Relaxed surfaces of Tc3Ge (P63/mmc)

Miller indices refer to the conventional cell with roughly a = 5.5 Å, c = 4.4 Å. A slab's termination, or an adsorbate's site, needn't be the most stable one. Unless it was free, the lattice is the bulk crystal's, which may come from another functional.

A (10-10) slab (4 Ge and 12 Tc atoms), relaxed in r2SCAN with the first 8 atoms held:
16
Lattice="4.4341 0 0 0 5.4411 0 0 0 22.3536" pbc="T T F"
Tc 3.326 1.334 9.621
Tc 3.326 4.107 9.621
Ge 1.109 0 10.391
Tc 1.109 2.721 10.421
Tc 3.326 0 11.932
Ge 3.326 2.721 11.962
Tc 1.109 1.386 12.732
Tc 1.109 4.055 12.732
Ge 3.326 0 7.231
Tc 3.326 2.721 7.394
Tc 1.109 1.299 8.05
Tc 1.109 4.142 8.05
Tc 3.326 1.421 14.303
Tc 3.326 4.02 14.303
Tc 1.109 0 14.96
Ge 1.109 2.721 15.123

A (10-10) slab (4 Ge and 12 Tc atoms, net moment 0.5 μB), relaxed in r2SCAN with the first 8 atoms held:
16
Lattice="4.4341 0 0 0 5.4411 0 0 0 22.3536" pbc="T T F"
Ge 3.326 0 5.981
Tc 3.326 2.721 6.144
Tc 1.109 1.299 6.8
Tc 1.109 4.142 6.8
Tc 3.326 1.334 8.371
Tc 3.326 4.107 8.371
Ge 1.109 0 9.141
Tc 1.109 2.721 9.171
Ge 3.326 2.721 10.699
Tc 3.326 0 10.868
Tc 1.109 1.432 11.573
Tc 1.109 4.009 11.573
Tc 3.326 1.42 13.155
Tc 3.326 4.021 13.155
Tc 1.109 0 13.756
Ge 1.109 2.721 13.984

A (10-10) slab with N added as an adsorbate (8 Ge, 1 N and 24 Tc atoms, net moment 0.6 μB), relaxed in r2SCAN with the first 16 atoms held:
33
Lattice="4.4341 5.4411 0 -4.4341 5.4411 0 0 0 22.3536" pbc="T T F"
Ge -1.109 5.441 5.981
Ge 3.326 5.441 5.981
Tc -1.109 2.721 6.144
Tc -1.109 8.162 6.144
Tc -3.326 4.142 6.8
Tc 1.109 4.142 6.8
Tc -3.326 6.74 6.8
Tc 1.109 6.74 6.8
Tc -1.109 4.107 8.371
Tc 3.326 4.107 8.371
Tc -1.109 6.775 8.371
Tc 3.326 6.775 8.371
Ge -3.326 5.441 9.141
Ge 1.109 5.441 9.141
Tc 1.109 2.721 9.171
Tc 1.109 8.162 9.171
Ge -1.108 2.444 10.636
Ge -1.108 7.875 10.69
Tc -1.108 5.228 10.809
Tc 3.326 5.199 10.887
Tc 1.076 3.562 11.555
Tc -3.421 6.381 11.569
Tc 1.206 6.382 11.569
Tc 1.143 9.004 11.555
Tc -1.107 3.259 13.08
Tc -1.107 6.387 13.101
Tc -1.107 9.019 13.075
Tc 3.327 6.232 13.453
Tc -3.177 4.936 13.789
Tc 0.964 4.937 13.788
Ge 1.169 2.241 13.959
Ge 1.051 7.682 13.959
N -1.106 4.875 14.333

A (10-10) slab with O added as an adsorbate (8 Ge, 1 O and 24 Tc atoms, net moment 0.7 μB), relaxed in r2SCAN with the first 16 atoms held:
33
Lattice="4.4341 5.4411 0 -4.4341 5.4411 0 0 0 22.3536" pbc="T T F"
Ge -1.109 5.441 5.981
Ge 3.326 5.441 5.981
Tc -1.109 2.721 6.144
Tc -1.109 8.162 6.144
Tc -3.326 4.142 6.8
Tc 1.109 4.142 6.8
Tc -3.326 6.74 6.8
Tc 1.109 6.74 6.8
Tc -1.109 4.107 8.371
Tc 3.326 4.107 8.371
Tc -1.109 6.775 8.371
Tc 3.326 6.775 8.371
Ge -3.326 5.441 9.141
Ge 1.109 5.441 9.141
Tc 1.109 2.721 9.171
Tc 1.109 8.162 9.171
Ge -1.105 2.722 10.701
Ge -1.105 8.16 10.701
Tc -1.115 5.441 10.837
Tc 3.304 5.441 10.849
Tc 1.091 1.446 11.561
Tc 1.143 4.007 11.571
Tc 1.143 6.875 11.571
Tc 1.091 9.436 11.561
Tc -1.106 3.977 13.109
Tc -1.106 6.905 13.109
Tc -1.104 1.383 13.224
Tc -1.104 9.499 13.224
Tc -3.352 5.441 13.722
Tc 0.955 5.441 13.769
Ge 1.124 2.737 13.952
Ge 1.124 8.145 13.952
O 3.73 5.441 14.67

A (10-10) slab with O added as an adsorbate (8 Ge, 1 O and 24 Tc atoms, net moment 1.4 μB), relaxed in r2SCAN with the first 16 atoms held:
33
Lattice="4.4341 5.4411 0 -4.4341 5.4411 0 0 0 22.3536" pbc="T T F"
Ge -1.109 5.441 5.981
Ge 3.326 5.441 5.981
Tc -1.109 2.721 6.144
Tc -1.109 8.162 6.144
Tc -3.326 4.142 6.8
Tc 1.109 4.142 6.8
Tc -3.326 6.74 6.8
Tc 1.109 6.74 6.8
Tc -1.109 4.107 8.371
Tc 3.326 4.107 8.371
Tc -1.109 6.775 8.371
Tc 3.326 6.775 8.371
Ge -3.326 5.441 9.141
Ge 1.109 5.441 9.141
Tc 1.109 2.721 9.171
Tc 1.109 8.162 9.171
Ge -1.109 2.711 10.697
Ge -1.109 8.171 10.697
Tc -1.109 5.441 10.815
Tc 3.326 5.441 10.841
Tc 1.122 1.444 11.574
Tc 1.095 3.997 11.574
Tc 1.095 6.885 11.574
Tc 1.122 9.438 11.574
Tc -1.109 1.421 13.134
Tc -1.109 9.461 13.134
Tc -1.109 4.011 13.167
Tc -1.109 6.871 13.167
Tc -3.259 5.441 13.781
Tc 1.042 5.441 13.781
Ge 1.109 2.721 13.964
Ge 1.109 8.162 13.964
O -1.109 5.441 14.605

A (10-10) slab (8 Ge and 24 Tc atoms, net moment 1.1 μB), relaxed in r2SCAN with the first 16 atoms held:
32
Lattice="4.4341 5.4411 0 -4.4341 5.4411 0 0 0 22.3536" pbc="T T F"
Ge -1.109 5.441 5.981
Ge 3.326 5.441 5.981
Tc -1.109 2.721 6.144
Tc -1.109 8.162 6.144
Tc -3.326 4.142 6.8
Tc 1.109 4.142 6.8
Tc -3.326 6.74 6.8
Tc 1.109 6.74 6.8
Tc -1.109 4.107 8.371
Tc 3.326 4.107 8.371
Tc -1.109 6.775 8.371
Tc 3.326 6.775 8.371
Ge -3.326 5.441 9.141
Ge 1.109 5.441 9.141
Tc 1.109 2.721 9.171
Tc 1.109 8.162 9.171
Ge -1.109 2.721 10.703
Ge -1.109 8.161 10.703
Tc -1.105 5.441 10.866
Tc 3.328 5.441 10.867
Tc 1.109 1.431 11.57
Tc 1.11 4.008 11.571
Tc 1.11 6.875 11.571
Tc 1.109 9.451 11.57
Tc -1.105 1.418 13.156
Tc -1.105 4.023 13.156
Tc -1.105 6.859 13.156
Tc -1.105 9.464 13.156
Tc -3.323 5.441 13.756
Tc 1.109 5.441 13.756
Ge 1.11 2.72 13.977
Ge 1.11 8.162 13.977

A (10-10) slab with O added as an adsorbate (8 Ge, 1 O and 24 Tc atoms, net moment 0.8 μB), relaxed in r2SCAN with the first 16 atoms held:
33
Lattice="4.4341 5.4411 0 -4.4341 5.4411 0 0 0 22.3536" pbc="T T F"
Ge -1.109 5.441 5.981
Ge 3.326 5.441 5.981
Tc -1.109 2.721 6.144
Tc -1.109 8.162 6.144
Tc -3.326 4.142 6.8
Tc 1.109 4.142 6.8
Tc -3.326 6.74 6.8
Tc 1.109 6.74 6.8
Tc -1.109 4.107 8.371
Tc 3.326 4.107 8.371
Tc -1.109 6.775 8.371
Tc 3.326 6.775 8.371
Ge -3.326 5.441 9.141
Ge 1.109 5.441 9.141
Tc 1.109 2.721 9.171
Tc 1.109 8.162 9.171
Ge -1.108 2.32 10.733
Ge -1.107 7.78 10.72
Tc -1.129 5.078 10.801
Tc 3.316 5.07 10.796
Tc -3.302 6.368 11.546
Tc 1.087 6.371 11.536
Tc 1.091 3.517 11.563
Tc 1.135 8.959 11.576
Tc -1.11 8.91 13.079
Tc -1.109 3.532 13.189
Tc -1.11 6.341 13.236
Tc 3.32 6.387 13.173
Tc 1.078 4.943 13.716
Tc -3.455 4.95 13.756
Ge 1.127 2.216 13.949
Ge 1.11 7.69 13.952
O -0.727 4.925 14.647

A (10-10) slab (8 Ge and 24 Tc atoms, net moment 0.6 μB), relaxed in r2SCAN with the first 16 atoms held:
32
Lattice="4.4341 5.4411 0 -4.4341 5.4411 0 0 0 22.3536" pbc="T T F"
Ge -1.109 5.441 5.981
Ge 3.326 5.441 5.981
Tc -1.109 2.721 6.144
Tc -1.109 8.162 6.144
Tc -3.326 4.142 6.8
Tc 1.109 4.142 6.8
Tc -3.326 6.74 6.8
Tc 1.109 6.74 6.8
Tc -1.109 4.107 8.371
Tc 3.326 4.107 8.371
Tc -1.109 6.775 8.371
Tc 3.326 6.775 8.371
Ge -3.326 5.441 9.141
Ge 1.109 5.441 9.141
Tc 1.109 2.721 9.171
Tc 1.109 8.162 9.171
Ge -1.109 2.461 10.697
Ge -1.11 7.901 10.697
Tc -1.108 5.242 10.867
Tc 3.325 5.243 10.866
Tc -3.325 6.427 11.536
Tc 1.108 6.427 11.536
Tc 1.108 3.601 11.563
Tc 1.108 9.043 11.563
Tc -1.11 3.531 13.106
Tc -1.11 8.972 13.106
Tc -1.11 6.395 13.239
Tc 3.324 6.396 13.238
Tc -3.329 5.045 13.748
Tc 1.108 5.046 13.748
Ge 1.107 2.32 13.971
Ge 1.107 7.761 13.971
